ScRh4Al3 (R-3m)

This crystal was modelled from ScRh4Ga3 (R-3m; itself a constructed crystal) by replacing Ga by Al.

Method
The DFT code relaxed the cell in r2SCAN, with the DFT code's soft PAW datasets, plane waves to 500 eV, Gaussian smearing of 0.1 eV. A copy was also relaxed with the hybrid HISS, PBEsol and the machine-learned potential MACE-MPA-0.

Computing times, on virtual CPUs of a shared AMD EPYC server
Method | k-points | One run
r2SCAN | 10×10×10 | 74 s on 1 CPU
PBEsol | 10×10×10 | 56 s on 1 CPU
r2SCAN+SOC | 10×10×10 | 2.5 min on 2 CPUs
HISS | 8×8×8 | 62 s on 8 CPUs
MACE-MPA-0 | n/a | under 1 s on 1 CPU
One run is the wall time to compute the 8-atom cell from scratch, at fixed geometry with those k-points, plus any analysis of its bands, orbitals and charges, which differs between methods.

HISS tends to make a metal's bands too wide and its moments too large, so a GGA is often nearer to measurement. HISS is a doubly range-separated hybrid on PBE, with exact exchange only at middle range. The density of states is a broadened average over interpolated bands, and can be 20% or more from the value at the Fermi level itself.

Structure
The crystal is trigonal (R-3m). Its primitive cell in extended XYZ format, in Å:
8
Lattice="2.1474 3.7194 0 -2.1474 3.7194 0 0 -2.4796 7.0076" pbc="T T T"
Sc 0 0 0
Al 0 2.48 3.504
Al 0 0 5.234
Al 0 4.959 1.774
Rh 0 0 2.684
Rh 0 4.959 4.324
Rh 0 2.48 0.956
Rh 0 2.48 6.052

Properties
Property | r2SCAN | HISS | PBEsol | MACE-MPA-0
Formation energy (eV/atom) | −1.164 | n/a | −1.086 | −1.096
Volume per atom (Å³) | 13.99 | 13.75 | 13.85 | 14.30
Bulk modulus (GPa) | 195 | n/a | 195 | 186
Density of states at E_F (states/eV per atom) | 0.24 | 0.15 | 0.26 | n/a
Shear modulus (GPa) | 100 | n/a | 98 | 88
Debye temperature from elasticity (K) | 488 | n/a | 481 | 460
Highest phonon at Γ (cm⁻¹) | n/a | n/a | 334 | 308

It has no band gap in r2SCAN. It has none in HISS either.

Stability
At 0 K, PBEsol finds no imaginary vibration at the zone centre.